Relaxed point defects in Ba4O3I2 (C222)

Each is one defect in a periodic cell, named by the atoms that it adds and removes. Nearby atoms may have rearranged, and its site needn't be the most stable one. Unless it was free, the lattice is the bulk crystal's, which may come from another functional.

One O vacancy (Ba24I12O17, charge +2), relaxed in r2SCAN+rVV10:
53
Lattice="0 0 12.4107 -7.1211 -9.3147 6.2054 7.1211 -9.3147 6.2054" pbc="T T T"
O 0 -2.778 3.099
Ba -1.313 -4.461 4.513
O 0 -9.317 6.206
O 0.086 -3.175 6.211
Ba 5.608 -11.177 7.632
Ba -5.61 -7.458 7.629
I -3.706 -10.764 7.732
I 3.713 -7.868 7.738
I -3.527 -4.638 7.671
Ba 1.32 -10.736 7.846
Ba -1.318 -7.893 7.848
Ba 1.353 -4.634 7.917
O 0.001 -12.381 9.303
O 0 -9.314 9.303
O 0.002 -6.247 9.301
O 0.001 -3.148 9.304
O 0 0.001 9.302
Ba 1.353 -13.995 10.686
Ba -1.35 -4.635 10.69
Ba -1.318 -10.736 10.759
Ba 1.32 -7.894 10.757
I -3.529 -13.99 10.936
I 3.707 -10.765 10.869
I -3.709 -7.87 10.876
I 3.529 -4.638 10.934
Ba -5.604 -11.179 10.973
Ba 5.611 -7.458 10.974
O 0.087 -15.454 12.396
O 0.002 -9.316 12.401
O -0.083 -3.178 12.398
I -3.516 -10.9 13.99
I 3.516 -7.724 13.992
Ba -1.315 -14.172 14.099
Ba 5.826 -10.998 14.087
Ba 1.284 -10.786 14.055
Ba -1.282 -7.844 14.055
Ba -5.821 -7.63 14.086
Ba 1.317 -4.46 14.098
O 0.001 -15.855 15.508
O 0.001 -12.533 15.509
O 0.001 -9.314 15.509
O 0.001 -6.099 15.51
Ba 1.316 -14.172 16.919
Ba -5.827 -10.996 16.933
Ba 5.825 -7.632 16.932
I 3.515 -10.911 17.023
Ba -1.282 -10.788 16.963
Ba 1.283 -7.844 16.964
I -3.519 -7.733 17.021
O -0.085 -15.458 18.62
I 3.536 -13.993 20.074
Ba -1.35 -13.993 20.327
O 0 -15.479 21.713

One I vacancy (Ba24I11O18, charge -1), loosely relaxed in r2SCAN+rVV10:
53
Lattice="0 0 12.4107 -7.1211 -9.3147 6.2054 7.1211 -9.3147 6.2054" pbc="T T T"
O -0.015 -3.113 3.094
O -0.006 -0.011 3.071
Ba -1.307 -4.571 4.547
I 3.557 -4.666 4.674
O 0.002 -3.104 6.189
I -3.551 -10.88 7.721
I 3.574 -7.773 7.728
I -3.547 -4.653 7.726
Ba 5.802 -10.984 7.843
Ba 1.329 -4.537 7.841
Ba 1.309 -10.758 7.856
Ba -1.318 -7.849 7.871
Ba -5.792 -7.656 7.88
O -0.008 -12.406 9.308
O 0.009 -9.303 9.301
O 0.015 -6.193 9.282
O 0.029 -3.089 9.295
Ba -5.81 -10.973 10.73
Ba -1.327 -10.73 10.746
Ba 1.296 -7.856 10.749
Ba -1.3 -4.54 10.726
Ba 1.303 -14.065 10.751
Ba 5.831 -7.671 10.758
I 3.559 -10.876 10.879
I 3.559 -4.664 10.878
O 0.016 -15.522 12.415
O 0.008 -9.325 12.407
O 0.005 -3.104 12.396
I -3.572 -10.829 13.896
I 3.57 -7.769 13.937
I -3.548 -4.708 13.894
Ba -1.309 -14.071 14.057
Ba 5.829 -10.962 14.059
Ba 1.322 -10.769 14.061
Ba -1.303 -7.881 14.066
Ba -5.812 -7.652 14.071
Ba 1.307 -4.551 14.061
O -0.019 -15.527 15.511
O 0.016 -12.428 15.493
O 0.021 -9.317 15.511
O 0.006 -6.219 15.508
Ba -1.298 -10.769 16.948
Ba 1.323 -14.102 16.959
Ba -5.795 -10.958 16.958
Ba 1.308 -7.867 16.974
Ba 5.808 -7.645 16.969
I 3.558 -10.872 17.087
I -3.561 -7.772 17.089
O 0.003 -15.527 18.618
O -0.01 -9.323 18.618
Ba -1.315 -14.068 20.273
O -0.002 -18.618 21.733
O -0.009 -15.518 21.719

One Ba vacancy (Ba23I12O18, charge -2), loosely relaxed in r2SCAN+rVV10:
53
Lattice="0 0 12.4107 -7.1211 -9.3147 6.2054 7.1211 -9.3147 6.2054" pbc="T T T"
O 0.127 -3.139 3.134
Ba -1.277 -4.576 4.503
I 3.481 -4.791 4.582
O -0.047 -9.2 6.192
O 0.051 -3.318 6.257
Ba 1.364 -10.664 7.735
I 3.486 -7.738 7.708
I -3.421 -4.61 7.653
I -3.553 -10.905 7.754
Ba -1.2 -1.604 7.77
Ba -1.409 -7.869 7.927
Ba 1.295 -4.628 7.98
Ba 6.002 -10.772 8.131
O 0.102 -12.396 9.003
O -0.018 -9.351 9.298
O 0.024 -3.042 9.332
O -0.083 -6.212 9.439
O 6.796 -9.656 10.276
Ba 1.491 -13.906 10.566
Ba -1.197 -10.989 10.705
Ba 1.232 -7.935 10.798
Ba 5.608 -7.625 10.809
Ba -1.349 -4.419 10.805
Ba -5.675 -11.096 10.943
I 3.46 -10.881 10.859
I -3.424 -7.917 10.965
I 3.435 -4.594 10.967
O -0.302 -14.498 12.022
O 0 -9.483 12.41
O -0.024 -2.962 12.465
I -3.434 -4.61 13.814
Ba -5.778 -7.688 13.943
I -3.574 -10.899 14.035
Ba -1.312 -7.976 14.04
I 3.556 -7.801 13.965
Ba 1.293 -4.55 14.001
Ba -1.476 -13.994 14.085
Ba 1.312 -10.915 14.091
O -0.351 -15.684 15.333
O -0.025 -6.253 15.408
O 0.02 -9.389 15.508
O 0.025 -12.489 15.612
Ba 1.311 -14.509 16.563
Ba 1.299 -7.852 16.907
Ba -5.838 -10.864 17.006
Ba -1.272 -10.806 17.005
I -3.56 -7.749 17.048
I 3.645 -10.742 17.06
O 0.038 -15.547 18.525
Ba -1.237 -14.118 20.165
O 0.171 -15.495 21.614
O 0.021 -18.556 21.706
Ba -1.06 -16.691 23.292

One interstitial O atom (Ba24I12O19, charge -2), loosely relaxed in r2SCAN+rVV10:
55
Lattice="0 0 12.4107 -7.1211 -9.3147 6.2054 7.1211 -9.3147 6.2054" pbc="T T T"
Ba -1.188 -1.557 1.596
O 0.147 -3.078 3.111
Ba -1.299 -4.463 4.47
I 3.551 -4.696 4.734
O -0.019 -9.296 6.22
O 7.1 -9.3 6.216
O -0.019 -3.151 6.22
I -3.577 -4.689 7.697
I -3.518 -10.874 7.768
I 3.484 -7.729 7.773
Ba 1.301 -10.744 7.869
Ba -1.341 -7.853 7.873
Ba 1.259 -4.462 7.973
O -0.001 -12.396 9.3
O -0.021 -9.299 9.326
O -0.04 -6.207 9.318
O -0.189 -3.076 9.331
O 7.105 -9.3 9.643
Ba 1.38 -14.035 10.762
Ba -5.762 -10.966 10.839
Ba -1.306 -10.78 10.764
Ba 1.267 -7.83 10.771
Ba 5.718 -7.642 10.835
Ba -1.419 -4.566 10.775
Ba 1.153 -1.56 10.843
I 3.498 -10.839 10.877
I -3.531 -7.775 10.872
O -0.017 -15.206 12.424
O -0.022 -9.312 12.426
O -0.021 -3.384 12.428
Ba 1.144 -17.042 14.001
Ba 5.725 -10.965 14.009
I -3.529 -10.828 13.982
I 3.493 -7.767 13.976
Ba -5.762 -7.644 14.007
Ba -1.418 -14.033 14.083
Ba 1.268 -10.777 14.086
Ba -1.311 -7.835 14.084
Ba 1.381 -4.566 14.079
O 7.097 -9.301 15.211
O -0.192 -15.526 15.521
O -0.036 -12.395 15.549
O -0.019 -9.301 15.528
O -0.003 -6.207 15.531
Ba 1.258 -14.147 16.882
Ba -1.342 -10.744 16.983
Ba 1.299 -7.85 16.978
I 3.479 -10.872 17.081
I -3.519 -7.735 17.076
I -3.581 -13.914 17.152
O -0.021 -15.469 18.627
I 3.55 -13.917 20.109
Ba -1.298 -14.146 20.376
O 0.15 -15.527 21.734
Ba -1.19 -17.039 23.255

One interstitial I atom (Ba24I13O18, charge +1), relaxed in r2SCAN+rVV10:
55
Lattice="0 0 12.4107 -7.1211 -9.3147 6.2054 7.1211 -9.3147 6.2054" pbc="T T T"
O -0.157 -3.17 3.076
Ba -1.403 -4.664 4.496
Ba 1.232 -1.869 4.579
I 3.459 -4.718 4.668
O -0.066 -3.295 6.241
Ba -1.075 -8.049 7.422
I -3.531 -10.754 7.715
I 3.423 -7.745 7.729
I -3.494 -4.708 7.741
Ba 1.406 -10.903 7.844
Ba -5.838 -7.711 7.918
Ba 1.241 -4.578 7.913
Ba 5.748 -10.818 7.979
O 0.122 -9.262 9.151
O 0.131 -3 9.325
O -0.007 -12.384 9.355
O 7.091 -9.352 9.445
O -0.174 -6.196 9.606
I -1.821 -7.017 10.438
Ba -1.345 -10.686 10.622
Ba 1.216 -14.071 10.85
Ba 1.458 -8.048 10.826
I 3.592 -10.944 10.929
I 3.45 -4.713 10.914
Ba -1.333 -3.899 10.998
I -4.467 -8.136 11.256
O 0.065 -9.464 12.328
O -0.036 -15.615 12.473
O 0.125 -2.664 12.478
I -3.548 -11.021 13.888
I 3.558 -7.797 13.925
I -3.547 -4.674 13.919
Ba 5.852 -10.95 14.039
Ba 1.343 -10.872 14.008
Ba -1.337 -7.966 13.965
Ba 1.24 -4.497 14.027
Ba -1.374 -14.17 14.089
O 0.01 -12.501 15.421
O -0.022 -9.393 15.409
O -0.038 -6.266 15.378
O -0.025 -15.561 15.566
O 7.068 -9.269 15.551
Ba -1.307 -10.911 16.826
Ba 1.316 -7.924 16.769
Ba -5.634 -10.775 16.908
Ba 1.313 -14.075 16.959
I 3.47 -10.761 17.036
I -3.517 -7.747 17.04
Ba 5.704 -7.677 17.042
Ba -1.273 -16.945 17.096
O 0.138 -9.596 18.456
O -0.051 -15.354 18.701
Ba -1.415 -13.985 20.326
Ba 1.198 -16.823 20.451
O -0.201 -15.436 21.845

One interstitial I atom (Ba24I13O18, charge -1), relaxed in r2SCAN+rVV10:
55
Lattice="0 0 12.4107 -7.1211 -9.3147 6.2054 7.1211 -9.3147 6.2054" pbc="T T T"
Ba -1.381 -1.888 1.943
O 0.169 -3.186 3.183
O -0.002 -0.002 3.514
Ba -1.245 -4.64 4.555
I 3.556 -4.65 4.705
I -7.114 -9.312 6.208
O 0.001 -3.217 6.203
I -3.55 -4.646 7.706
I -3.5 -10.897 7.772
I 3.506 -7.74 7.77
Ba 1.358 -10.716 7.85
Ba -1.359 -7.915 7.85
Ba 1.244 -4.64 7.854
O -0.178 -3.189 9.222
O 0.073 -12.378 9.274
O -0.002 -9.315 9.304
O -0.073 -6.255 9.273
Ba 1.376 -1.91 10.479
Ba 1.263 -7.832 10.748
Ba 1.429 -14.029 10.756
Ba -1.263 -10.802 10.751
Ba -1.43 -4.605 10.754
Ba -5.731 -10.999 10.868
I 3.471 -10.871 10.943
I -3.473 -7.761 10.943
Ba 5.728 -7.636 10.875
I 3.57 -4.674 10.91
O 0.005 -15.156 12.415
O 0 -9.317 12.411
O 0.009 -3.476 12.4
Ba 5.73 -10.998 13.949
I -3.477 -10.878 13.879
I 3.471 -7.763 13.881
I -3.561 -4.67 13.912
Ba -5.729 -7.638 13.95
Ba -1.429 -14.028 14.065
Ba 1.263 -10.801 14.073
Ba -1.265 -7.832 14.073
Ba 1.428 -4.603 14.065
Ba 1.376 -16.728 14.356
O 7.11 -9.311 15.104
O -0.074 -12.377 15.549
O 0 -9.315 15.519
O 0.072 -6.254 15.545
O -0.182 -15.442 15.6
Ba 1.241 -13.993 16.967
Ba -1.36 -10.716 16.972
Ba 1.357 -7.914 16.971
I -3.507 -7.744 17.049
I 3.5 -10.896 17.053
O 0.001 -15.424 18.617
O 0 -9.318 18.616
Ba -1.242 -13.995 20.267
O 0.18 -15.444 21.634
Ba -1.374 -16.743 22.873

One interstitial Ba atom (Ba25I12O18, charge +2), relaxed in r2SCAN+rVV10:
55
Lattice="0 0 12.4107 -7.1211 -9.3147 6.2054 7.1211 -9.3147 6.2054" pbc="T T T"
Ba -1.199 -2.028 1.572
O 0.154 -3.201 3.114
Ba -1.255 -4.587 4.553
O -0.034 -3.006 6.176
I -3.535 -10.873 7.73
Ba 5.643 -7.915 7.719
I 2.506 -7.523 7.69
Ba -1.217 -7.861 7.829
Ba -5.341 -7.61 7.93
Ba 1.193 -4.405 7.908
Ba 1.286 -10.794 7.963
O -7.037 -9.309 8.992
O -0.176 -3.006 9.347
O -0.063 -9.307 9.366
O -0.12 -6.142 9.387
O 0.025 -12.441 9.507
Ba -5.785 -10.975 10.73
I 3.708 -10.652 10.746
Ba -1.372 -10.748 10.813
Ba -1.406 -4.551 10.774
Ba 1.305 -14.12 10.857
Ba 1.171 -7.799 10.855
I -3.559 -7.738 10.947
I -3.473 -14 10.95
O 0.142 -3.319 12.394
O 0.007 -15.954 12.456
O -0.052 -9.349 12.466
I 3.546 -13.854 13.897
I 3.559 -7.72 13.887
I -3.594 -10.86 13.968
Ba 5.743 -10.913 14.002
Ba -1.277 -13.794 14.121
Ba 1.355 -10.672 14.055
Ba -1.367 -7.874 14.091
Ba -5.605 -7.605 14.084
Ba 1.477 -4.677 14.085
O -7.031 -9.28 15.314
O -0.163 -15.588 15.463
O 0.09 -12.417 15.502
O -0.068 -9.351 15.504
O 0.008 -6.24 15.477
Ba 5.823 -7.723 16.626
Ba 1.389 -14.056 16.897
Ba -5.838 -10.985 16.937
Ba 1.268 -7.912 16.914
I -3.45 -14.039 17.039
Ba -1.338 -10.775 16.993
I -3.523 -7.759 17.145
I 3.641 -10.749 17.222
Ba -1.151 -16.9 17.323
O 0.153 -15.399 18.647
O -0.007 -9.459 18.62
I 3.523 -13.947 20.22
Ba -1.221 -13.96 20.34
O 0.106 -15.491 21.693

O in place of one I atom (Ba24I11O19, charge -1), loosely relaxed in r2SCAN+rVV10:
54
Lattice="0 0 12.4107 -7.1211 -9.3147 6.2054 7.1211 -9.3147 6.2054" pbc="T T T"
O 0.017 -3.136 3.107
O -0.003 -0.088 3.215
Ba -1.294 -4.565 4.56
I 3.562 -4.713 4.673
O -0.114 -9.321 6.216
O 0.045 -3.121 6.214
I -3.542 -10.991 7.758
I 3.525 -7.723 7.762
Ba 5.819 -10.969 7.9
Ba 1.202 -10.632 7.868
Ba 1.261 -4.595 7.918
Ba -5.687 -7.73 7.984
Ba -1.718 -7.706 8.192
O 0.009 -12.411 9.292
O -0.014 -3.082 9.32
O -0.17 -9.27 9.373
O -0.082 -6.167 9.452
O -3.879 -7.039 9.578
Ba 1.384 -14.051 10.736
Ba -5.758 -11.026 10.749
Ba -1.454 -4.487 10.724
Ba -1.327 -10.844 10.769
I 3.542 -10.801 10.785
Ba 1.244 -7.89 10.779
Ba 5.792 -7.715 10.778
I 3.56 -4.674 10.885
O 0.081 -15.392 12.39
O -0.035 -9.357 12.438
O -0.048 -3.138 12.422
I 3.633 -13.68 13.742
I -3.569 -10.852 13.902
I -3.514 -4.75 13.884
I 3.579 -7.736 13.964
Ba -1.242 -14.062 14.09
Ba 5.9 -10.898 14.051
Ba 1.367 -10.776 14.105
Ba -1.308 -7.931 14.125
Ba -5.729 -7.723 14.133
Ba 1.285 -4.597 14.056
O -0.11 -15.617 15.497
O 0.158 -12.477 15.513
O -0.026 -6.243 15.515
O -7.068 -9.303 15.61
O 0.016 -9.346 15.551
Ba 1.638 -14.486 16.788
Ba -5.813 -11.008 17.022
Ba -1.235 -10.866 16.978
I 3.571 -10.79 17.144
Ba 1.222 -7.87 17.069
I -3.521 -7.813 17.155
O 0.146 -15.721 18.605
Ba -1.156 -14.134 20.175
O 0.075 -15.53 21.702
Ba -1.231 -16.896 23.24

I in place of one O atom (Ba24I13O17, charge +1), relaxed in r2SCAN+rVV10:
54
Lattice="0 0 12.4107 -7.1211 -9.3147 6.2054 7.1211 -9.3147 6.2054" pbc="T T T"
O -0.044 -3.1 3.134
Ba -1.349 -4.661 4.486
I 3.585 -4.7 4.592
Ba 1.354 -1.865 4.698
O 0.003 -9.021 6.202
O 0.002 -3.389 6.203
Ba 1.363 -10.544 7.689
Ba -1.353 -1.868 7.707
I -3.582 -10.831 7.773
I 3.614 -7.706 7.794
I -3.591 -4.701 7.806
Ba 5.876 -10.855 7.938
Ba -1.348 -7.76 7.931
Ba 1.351 -4.66 7.92
Ba -5.566 -7.852 8.444
O 0.084 -12.386 8.903
O -0.033 -9.325 9.273
O 0.045 -3.099 9.274
O 0.007 -6.212 9.415
O -7.043 -9.35 9.666
Ba 1.582 -13.869 10.113
Ba -1.232 -10.895 10.665
I 3.538 -10.908 10.845
Ba 1.268 -7.95 10.784
Ba -1.26 -4.479 10.781
Ba 5.748 -7.667 10.862
I -3.353 -7.828 11.052
I 3.333 -4.633 11.071
I -0.004 -15.438 12.408
O 0.002 -9.523 12.409
O 0.002 -2.905 12.408
I 3.353 -7.821 13.768
I -3.331 -4.628 13.75
I -3.531 -10.906 13.969
Ba -1.268 -7.948 14.031
Ba -5.743 -7.665 13.952
Ba 1.263 -4.478 14.036
Ba 1.235 -10.896 14.152
Ba -1.58 -13.866 14.706
O 7.047 -9.351 15.143
O -0.003 -6.213 15.4
O 0.035 -9.324 15.542
O -0.002 -15.524 15.625
O -0.081 -12.386 15.917
Ba 5.571 -7.856 16.366
Ba -5.875 -10.852 16.878
Ba 1.353 -7.762 16.882
I -3.61 -7.71 17.02
Ba 1.381 -14.085 17.075
I 3.58 -10.832 17.051
Ba -1.36 -10.542 17.126
O 0.002 -15.538 18.612
Ba -1.374 -14.083 20.149
O 0.005 -15.525 21.599
